Relaxed structures from a DFT study of gaseous BCl; name: boron monochloride

They can include metastable forms and fragments. An ion may have rearranged or come apart. Learned potentials proposed many of the starting structures.

The neutral form of BCl (1 B and 1 Cl atoms, singlet), relaxed in ωB97X-D3(BJ):
2
pbc="F F F"
B 0.457 -0.411 -0.599
Cl -0.457 0.411 0.599

The cation of BCl (1 B and 1 Cl atoms, charge +1, doublet), relaxed in ωB97X-D3(BJ):
2
pbc="F F F"
B 0.413 -0.368 -0.576
Cl -0.413 0.368 0.576

The anion of BCl (1 B and 1 Cl atoms, charge -1, doublet), relaxed in ωB97X-D3(BJ):
2
pbc="F F F"
B 0.488 -0.436 -0.682
Cl -0.488 0.436 0.682
